Relaxed structures: I41/amd LuVO4(100) on Fm-3m HfO2(111)

1 cell of LuVO4(100) on 4 of HfO2(111), with [001] along [1-21]; the film is strained by +2.6% and −0.4% in the plane and −0.2% along its normal. The learned potential PET-MAD placed the film on the substrate, for up to three pairs of terminations. DFT then relaxed up to 6 Å on each side of the interface, with the rest of the substrate held and the rest of the film rigid, and the same atoms of each slab alone.

The strained slab of I41/amd LuVO4(100) alone (12 Lu, 48 O and 12 V atoms), relaxed in r2SCAN+rVV10:
72
Lattice="0 6.1702 0 -7.1247 0 0 0 0 33.6" pbc="T T F"
O -0.006 0.509 6.907
O -3.563 5.838 6.907
O -4.878 1.988 8.034
O -2.252 1.986 8.043
O -5.816 4.359 8.035
O -1.317 4.362 8.045
V -3.567 0.853 8.073
V -0.003 5.494 8.074
Lu -0.003 2.355 8.225
Lu -3.567 3.992 8.224
O -7.117 0.387 9.45
O -3.576 5.961 9.449
O -0.003 2.835 10.323
O -3.566 3.513 10.322
Lu -0.003 0.87 11.592
O -4.893 1.326 11.624
O -2.243 1.299 11.598
V -3.556 2.381 11.614
V -0.012 3.968 11.614
O -5.801 5.023 11.624
O -1.326 5.05 11.598
Lu -3.566 5.478 11.591
O -0.067 2.874 12.919
O -3.502 3.477 12.918
O -3.618 5.954 13.749
O -7.076 0.394 13.752
V -3.553 0.873 15.066
O -4.862 1.941 15.062
O -2.215 1.943 15.072
Lu -0.002 2.386 15.067
Lu -3.573 3.958 15.068
O -5.833 4.409 15.062
O -1.36 4.409 15.072
V -0.018 5.474 15.068
O -7.064 0.391 16.384
O -3.63 5.959 16.385
O -0.056 2.869 17.215
O -3.513 3.479 17.217
Lu -0.01 0.873 18.533
O -4.923 1.324 18.538
O -2.27 1.324 18.528
V -3.581 2.389 18.533
V -7.116 3.958 18.531
O -5.777 5.028 18.537
O -1.3 5.026 18.527
Lu -3.564 5.471 18.533
O -3.502 3.477 19.849
O -0.067 2.874 19.851
O -7.076 0.394 20.683
O -3.618 5.954 20.68
V -3.576 0.871 21.991
O -4.892 1.946 22.007
O -2.242 1.928 21.992
Lu -0.006 2.404 22.024
Lu -3.565 3.943 22.023
O -5.806 4.397 22.007
O -1.332 4.426 21.993
V -7.119 5.477 21.993
O 0 0.418 23.295
O -3.571 5.93 23.294
O -0.009 2.881 24.189
O -3.558 3.463 24.188
Lu -0.006 0.896 25.417
Lu -3.569 5.441 25.414
O -4.88 1.284 25.605
O -2.256 1.277 25.612
V -3.565 2.407 25.569
V -0.006 3.933 25.57
O -5.819 5.063 25.612
O -1.317 5.06 25.61
O -0.009 2.753 26.741
O -3.569 3.586 26.74
